Relaxed structures from a DFT study of cyclo[CH2CH2CH2CH2CH2] adsorbed on Si-terminated NbSi2(10-12)

They can include metastable forms and reference structures, such as a clean host or a free molecule. Learned potentials proposed many of the starting structures, and made any amorphous part.

A slab (C5H10Nb27Si60), relaxed in rev-vdW-DF2 with the first 45 atoms held:
102
Lattice="14.3393 0 0 -4.658 10.7008 0 0 0 25" pbc="T T F"
Si 10.837 1.617 6
Si 6.56 2.243 6.037
Si -0.275 5.184 6
Si 9.787 5.81 6.037
Si 2.952 8.751 6
Si -1.325 9.377 6.037
Si 13.782 0.504 6.487
Si 2.67 4.071 6.487
Si 5.897 7.638 6.487
Nb 8.364 0.541 6.881
Si 4.105 1.081 6.863
Nb 11.592 4.108 6.881
Si 7.332 4.648 6.863
Nb 0.479 7.674 6.881
Si 10.559 8.215 6.863
Nb 0.284 2.986 7.313
Nb 3.511 6.553 7.313
Nb 6.738 10.12 7.313
Nb 1.702 0.082 7.744
Nb 4.929 3.648 7.744
Nb 8.156 7.215 7.744
Si 9.119 3.031 7.763
Si -1.993 6.598 7.763
Si 1.234 10.165 7.763
Si 12.238 1.901 8.138
Si 1.126 5.468 8.138
Si 4.353 9.035 8.138
Si 6.803 2.023 8.588
Si 2.526 2.649 8.626
Si 10.03 5.59 8.588
Si 5.753 6.216 8.626
Si -1.082 9.157 8.588
Si 8.981 9.783 8.626
Si 9.748 0.911 9.076
Si -1.364 4.478 9.076
Si 1.863 8.045 9.076
Nb 4.331 0.947 9.47
Si 0.071 1.487 9.451
Nb 7.558 4.514 9.47
Si 3.298 5.054 9.451
Nb 10.785 8.081 9.47
Si 6.525 8.621 9.451
Nb 10.589 3.393 9.901
Nb -0.523 6.96 9.901
Nb 2.704 10.526 9.901
Nb 12.006 0.494 10.31
Si 5.086 3.424 10.325
Nb 0.893 4.061 10.309
Si 8.312 6.991 10.323
Nb 4.12 7.628 10.308
Si -2.801 10.558 10.323
Si 8.22 2.304 10.714
Si 11.449 5.871 10.712
Si 0.335 9.438 10.712
Si 2.723 2.429 11.25
Si 12.835 3.07 11.182
Si 1.722 6.637 11.182
Si 4.949 10.204 11.185
Si 5.949 5.998 11.258
Si 9.18 9.565 11.256
Si 5.709 1.325 11.711
Si 8.939 4.888 11.705
Si -2.176 8.46 11.709
Nb 0.309 1.384 12.035
Nb 3.535 4.95 12.033
Nb 6.763 8.519 12.033
Si 10.461 1.902 12.217
Si -0.649 5.468 12.215
Si 2.575 9.037 12.215
Nb 3.357 0.204 12.409
Nb 6.583 3.773 12.415
Nb 9.813 7.338 12.408
Si 12.266 0.227 12.946
Nb 7.967 0.886 12.869
Si 1.157 3.793 12.946
Nb 11.194 4.454 12.867
Si 4.373 7.359 12.943
Nb 0.082 8.021 12.867
Si 4.193 2.637 13.2
Si 7.446 6.211 13.194
Si -3.681 9.771 13.207
Si 12.812 2.602 13.576
Si 8.92 3.299 13.608
Si 1.697 6.166 13.578
Si -2.191 6.864 13.606
Si 4.922 9.725 13.581
Si 1.034 10.431 13.608
H 5.933 4.212 15.389
H 3.662 4.676 15.521
H 5.884 6.959 15.515
H 3.533 6.974 16.174
C 5.629 4.376 16.442
C 4.161 4.865 16.488
C 5.694 6.774 16.589
H 7.51 5.512 16.675
C 4.223 6.384 16.799
H 5.782 3.419 16.962
C 6.465 5.524 17.025
H 5.985 7.687 17.132
H 3.576 4.326 17.248
H 3.939 6.568 17.848
H 6.485 5.463 18.127

A slab (C5H10Nb27Si60), relaxed in rev-vdW-DF2 with the first 45 atoms held:
102
Lattice="14.3393 0 0 -4.658 10.7008 0 0 0 25" pbc="T T F"
Si 10.837 1.617 6
Si 6.56 2.243 6.037
Si -0.275 5.184 6
Si 9.787 5.81 6.037
Si 2.952 8.751 6
Si -1.325 9.377 6.037
Si 13.782 0.504 6.487
Si 2.67 4.071 6.487
Si 5.897 7.638 6.487
Nb 8.364 0.541 6.881
Si 4.105 1.081 6.863
Nb 11.592 4.108 6.881
Si 7.332 4.648 6.863
Nb 0.479 7.674 6.881
Si 10.559 8.215 6.863
Nb 0.284 2.986 7.313
Nb 3.511 6.553 7.313
Nb 6.738 10.12 7.313
Nb 1.702 0.082 7.744
Nb 4.929 3.648 7.744
Nb 8.156 7.215 7.744
Si 9.119 3.031 7.763
Si -1.993 6.598 7.763
Si 1.234 10.165 7.763
Si 12.238 1.901 8.138
Si 1.126 5.468 8.138
Si 4.353 9.035 8.138
Si 6.803 2.023 8.588
Si 2.526 2.649 8.626
Si 10.03 5.59 8.588
Si 5.753 6.216 8.626
Si -1.082 9.157 8.588
Si 8.981 9.783 8.626
Si 9.748 0.911 9.076
Si -1.364 4.478 9.076
Si 1.863 8.045 9.076
Nb 4.331 0.947 9.47
Si 0.071 1.487 9.451
Nb 7.558 4.514 9.47
Si 3.298 5.054 9.451
Nb 10.785 8.081 9.47
Si 6.525 8.621 9.451
Nb 10.589 3.393 9.901
Nb -0.523 6.96 9.901
Nb 2.704 10.526 9.901
Nb 12.006 0.493 10.31
Si 5.085 3.424 10.324
Nb 0.894 4.061 10.306
Si 8.312 6.992 10.324
Nb 4.122 7.628 10.31
Si -2.8 10.558 10.324
Si 8.221 2.304 10.713
Si 11.447 5.872 10.712
Si 0.335 9.437 10.712
Si 12.835 3.07 11.178
Si 1.723 6.634 11.178
Si 4.95 10.204 11.182
Si 2.724 2.432 11.259
Si 5.953 5.997 11.256
Si 9.181 9.565 11.257
Si 5.709 1.325 11.709
Si 8.935 4.893 11.71
Si -2.177 8.46 11.712
Nb 0.309 1.385 12.033
Nb 3.537 4.95 12.036
Nb 6.764 8.518 12.036
Si 10.462 1.901 12.214
Si -0.653 5.468 12.216
Si 2.576 9.036 12.217
Nb 3.357 0.204 12.41
Nb 6.585 3.771 12.41
Nb 9.811 7.339 12.411
Si 12.27 0.225 12.947
Nb 7.966 0.887 12.867
Si 1.151 3.799 12.936
Nb 11.194 4.454 12.866
Si 4.381 7.362 12.946
Nb 0.082 8.02 12.866
Si 4.209 2.637 13.208
Si 7.429 6.205 13.207
Si -3.682 9.775 13.21
Si 12.809 2.6 13.57
Si 8.92 3.297 13.606
Si 1.712 6.18 13.573
Si -2.192 6.864 13.61
Si 4.926 9.735 13.577
Si 1.033 10.431 13.608
H 2.189 2.945 15.478
H 0.228 1.762 15.75
H -0.219 4.663 15.657
H 2.105 5.182 16.346
C 1.866 2.987 16.534
C 0.55 2.182 16.719
C 0.016 4.551 16.732
H 12.822 2.965 16.9
C 1.533 4.441 16.93
H 2.697 2.577 17.127
C -0.495 3.196 17.236
H -0.433 5.41 17.252
H 0.672 1.328 17.401
H 1.778 4.614 17.991
H -0.507 3.198 18.339

A slab (C5H10Nb27Si60), relaxed in rev-vdW-DF2 with the first 45 atoms held:
102
Lattice="14.3393 0 0 -4.658 10.7008 0 0 0 25" pbc="T T F"
Si 10.837 1.617 6
Si 6.56 2.243 6.037
Si -0.275 5.184 6
Si 9.787 5.81 6.037
Si 2.952 8.751 6
Si -1.325 9.377 6.037
Si 13.782 0.504 6.487
Si 2.67 4.071 6.487
Si 5.897 7.638 6.487
Nb 8.364 0.541 6.881
Si 4.105 1.081 6.863
Nb 11.592 4.108 6.881
Si 7.332 4.648 6.863
Nb 0.479 7.674 6.881
Si 10.559 8.215 6.863
Nb 0.284 2.986 7.313
Nb 3.511 6.553 7.313
Nb 6.738 10.12 7.313
Nb 1.702 0.082 7.744
Nb 4.929 3.648 7.744
Nb 8.156 7.215 7.744
Si 9.119 3.031 7.763
Si -1.993 6.598 7.763
Si 1.234 10.165 7.763
Si 12.238 1.901 8.138
Si 1.126 5.468 8.138
Si 4.353 9.035 8.138
Si 6.803 2.023 8.588
Si 2.526 2.649 8.626
Si 10.03 5.59 8.588
Si 5.753 6.216 8.626
Si -1.082 9.157 8.588
Si 8.981 9.783 8.626
Si 9.748 0.911 9.076
Si -1.364 4.478 9.076
Si 1.863 8.045 9.076
Nb 4.331 0.947 9.47
Si 0.071 1.487 9.451
Nb 7.558 4.514 9.47
Si 3.298 5.054 9.451
Nb 10.785 8.081 9.47
Si 6.525 8.621 9.451
Nb 10.589 3.393 9.901
Nb -0.523 6.96 9.901
Nb 2.704 10.526 9.901
Nb 12.006 0.494 10.309
Si 5.084 3.427 10.322
Nb 0.894 4.06 10.309
Si 8.312 6.991 10.323
Nb 4.121 7.627 10.309
Si -2.8 10.559 10.323
Si 8.221 2.304 10.711
Si 11.448 5.871 10.712
Si 0.336 9.438 10.718
Si 12.836 3.069 11.182
Si 1.722 6.638 11.181
Si 4.95 10.202 11.181
Si 2.727 2.432 11.255
Si 5.954 5.998 11.257
Si 9.18 9.565 11.257
Si 5.71 1.331 11.7
Si 8.935 4.893 11.711
Si -2.174 8.46 11.711
Nb 0.31 1.383 12.035
Nb 3.538 4.95 12.034
Nb 6.764 8.518 12.036
Si 10.462 1.902 12.215
Si -0.648 5.466 12.214
Si 2.579 9.033 12.221
Nb 3.356 0.207 12.41
Nb 6.584 3.772 12.41
Nb 9.811 7.338 12.408
Si 12.268 0.227 12.945
Nb 7.966 0.889 12.866
Si 1.156 3.786 12.945
Nb 11.194 4.452 12.866
Si 4.384 7.362 12.944
Nb 0.085 8.019 12.877
Si 4.205 2.638 13.209
Si 7.43 6.204 13.209
Si -3.678 9.77 13.208
Si 12.81 2.6 13.577
Si 8.919 3.296 13.607
Si 1.7 6.154 13.569
Si -2.199 6.858 13.597
Si 4.931 9.743 13.576
Si 1.03 10.451 13.591
H 0.153 8.221 15.646
H 2.819 8.428 15.6
H 0.285 10.449 16.405
H 1.615 6.495 16.539
H 2.656 10.609 16.616
C 0.33 8.278 16.745
C 2.719 8.408 16.702
C 1.578 7.457 17.078
H 3.695 8.111 17.114
C 0.686 9.727 17.137
H -0.59 7.907 17.219
C 2.238 9.78 17.209
H 0.24 9.99 18.108
H 1.609 7.23 18.157
H 2.565 9.931 18.249

A slab (C5H10Nb27Si60), relaxed in rev-vdW-DF2 with the first 45 atoms held:
102
Lattice="14.3393 0 0 -4.658 10.7008 0 0 0 25" pbc="T T F"
Si 10.837 1.617 6
Si 6.56 2.243 6.037
Si -0.275 5.184 6
Si 9.787 5.81 6.037
Si 2.952 8.751 6
Si -1.325 9.377 6.037
Si 13.782 0.504 6.487
Si 2.67 4.071 6.487
Si 5.897 7.638 6.487
Nb 8.364 0.541 6.881
Si 4.105 1.081 6.863
Nb 11.592 4.108 6.881
Si 7.332 4.648 6.863
Nb 0.479 7.674 6.881
Si 10.559 8.215 6.863
Nb 0.284 2.986 7.313
Nb 3.511 6.553 7.313
Nb 6.738 10.12 7.313
Nb 1.702 0.082 7.744
Nb 4.929 3.648 7.744
Nb 8.156 7.215 7.744
Si 9.119 3.031 7.763
Si -1.993 6.598 7.763
Si 1.234 10.165 7.763
Si 12.238 1.901 8.138
Si 1.126 5.468 8.138
Si 4.353 9.035 8.138
Si 6.803 2.023 8.588
Si 2.526 2.649 8.626
Si 10.03 5.59 8.588
Si 5.753 6.216 8.626
Si -1.082 9.157 8.588
Si 8.981 9.783 8.626
Si 9.748 0.911 9.076
Si -1.364 4.478 9.076
Si 1.863 8.045 9.076
Nb 4.331 0.947 9.47
Si 0.071 1.487 9.451
Nb 7.558 4.514 9.47
Si 3.298 5.054 9.451
Nb 10.785 8.081 9.47
Si 6.525 8.621 9.451
Nb 10.589 3.393 9.901
Nb -0.523 6.96 9.901
Nb 2.704 10.526 9.901
Nb 12.006 0.494 10.309
Si 5.085 3.424 10.324
Nb 0.894 4.06 10.31
Si 8.312 6.991 10.323
Nb 4.121 7.627 10.306
Si -2.8 10.559 10.324
Si 8.221 2.303 10.712
Si 11.448 5.871 10.712
Si 0.335 9.438 10.713
Si 12.835 3.07 11.182
Si 1.723 6.636 11.178
Si 4.951 10.2 11.175
Si 2.726 2.431 11.258
Si 5.952 5.998 11.259
Si 9.179 9.564 11.256
Si 5.707 1.325 11.712
Si 8.934 4.892 11.711
Si -2.177 8.459 11.71
Nb 0.309 1.384 12.036
Nb 3.536 4.951 12.034
Nb 6.763 8.517 12.036
Si 10.462 1.902 12.216
Si -0.651 5.469 12.215
Si 2.574 9.036 12.215
Nb 3.357 0.204 12.412
Nb 6.585 3.77 12.41
Nb 9.811 7.338 12.41
Si 12.265 0.229 12.946
Nb 7.967 0.887 12.866
Si 1.154 3.795 12.947
Nb 11.193 4.454 12.867
Si 4.375 7.37 12.935
Nb 0.082 8.021 12.866
Si 4.204 2.641 13.211
Si 7.433 6.205 13.21
Si -3.682 9.772 13.207
Si 12.812 2.604 13.578
Si 8.918 3.296 13.608
Si 1.704 6.172 13.572
Si -2.192 6.864 13.607
Si 4.947 9.756 13.569
Si 1.035 10.432 13.611
H 5.291 6.397 15.541
H 3.021 8.388 15.623
H 5.902 8.608 15.879
H 3.023 5.983 16.185
C 5.082 6.699 16.583
C 3.117 8.136 16.696
C 5.537 8.165 16.824
C 3.561 6.676 16.854
H 4.287 9.983 17.027
H 5.622 5.986 17.222
H 2.146 8.35 17.167
C 4.283 8.92 17.31
H 6.371 8.238 17.536
H 3.362 6.342 17.886
H 4.217 8.873 18.41

A slab (C5H10Nb27Si60), relaxed in rev-vdW-DF2 with the first 45 atoms held:
102
Lattice="14.3393 0 0 -4.658 10.7008 0 0 0 25" pbc="T T F"
Si 10.837 1.617 6
Si 6.56 2.243 6.037
Si -0.275 5.184 6
Si 9.787 5.81 6.037
Si 2.952 8.751 6
Si -1.325 9.377 6.037
Si 13.782 0.504 6.487
Si 2.67 4.071 6.487
Si 5.897 7.638 6.487
Nb 8.364 0.541 6.881
Si 4.105 1.081 6.863
Nb 11.592 4.108 6.881
Si 7.332 4.648 6.863
Nb 0.479 7.674 6.881
Si 10.559 8.215 6.863
Nb 0.284 2.986 7.313
Nb 3.511 6.553 7.313
Nb 6.738 10.12 7.313
Nb 1.702 0.082 7.744
Nb 4.929 3.648 7.744
Nb 8.156 7.215 7.744
Si 9.119 3.031 7.763
Si -1.993 6.598 7.763
Si 1.234 10.165 7.763
Si 12.238 1.901 8.138
Si 1.126 5.468 8.138
Si 4.353 9.035 8.138
Si 6.803 2.023 8.588
Si 2.526 2.649 8.626
Si 10.03 5.59 8.588
Si 5.753 6.216 8.626
Si -1.082 9.157 8.588
Si 8.981 9.783 8.626
Si 9.748 0.911 9.076
Si -1.364 4.478 9.076
Si 1.863 8.045 9.076
Nb 4.331 0.947 9.47
Si 0.071 1.487 9.451
Nb 7.558 4.514 9.47
Si 3.298 5.054 9.451
Nb 10.785 8.081 9.47
Si 6.525 8.621 9.451
Nb 10.589 3.393 9.901
Nb -0.523 6.96 9.901
Nb 2.704 10.526 9.901
Nb 12.005 0.495 10.31
Si 5.084 3.424 10.324
Nb 0.894 4.061 10.308
Si 8.311 6.99 10.323
Nb 4.121 7.628 10.31
Si -2.798 10.558 10.326
Si 8.221 2.304 10.712
Si 11.448 5.87 10.711
Si 0.334 9.439 10.714
Si 12.834 3.07 11.181
Si 1.722 6.637 11.184
Si 9.176 9.561 11.245
Si 4.951 10.204 11.181
Si 2.724 2.43 11.259
Si 5.952 5.997 11.257
Si 5.709 1.324 11.709
Si 8.936 4.892 11.709
Si -2.176 8.459 11.713
Nb 0.307 1.383 12.032
Nb 3.536 4.951 12.035
Nb 6.764 8.518 12.035
Si 10.462 1.901 12.215
Si -0.653 5.47 12.215
Si 2.578 9.033 12.213
Nb 3.356 0.204 12.42
Nb 6.585 3.77 12.409
Nb 9.811 7.337 12.408
Si 12.271 0.227 12.947
Nb 7.967 0.886 12.866
Si 1.145 3.792 12.944
Nb 11.193 4.455 12.867
Si 4.382 7.36 12.946
Nb 0.082 8.019 12.867
Si 4.212 2.644 13.202
Si 7.432 6.204 13.207
Si -3.703 9.773 13.195
Si 12.811 2.604 13.577
Si 8.921 3.296 13.606
Si 1.694 6.157 13.58
Si -2.193 6.865 13.609
Si 4.929 9.736 13.575
Si 1.043 10.426 13.602
H 2.986 0.12 15.326
H 2.274 2.871 15.52
H 0.368 1.576 15.554
H -3.815 10.039 16.235
C 2.88 0.17 16.431
C 0.869 1.535 16.537
H 4.257 1.898 16.464
C 2.117 2.459 16.534
C 1.395 0.105 16.803
H -1.178 10.047 16.845
C 3.309 1.558 16.911
H 2.009 3.321 17.209
H 0.123 1.842 17.283
H -3.364 10.551 17.871
H 3.448 1.543 18.005
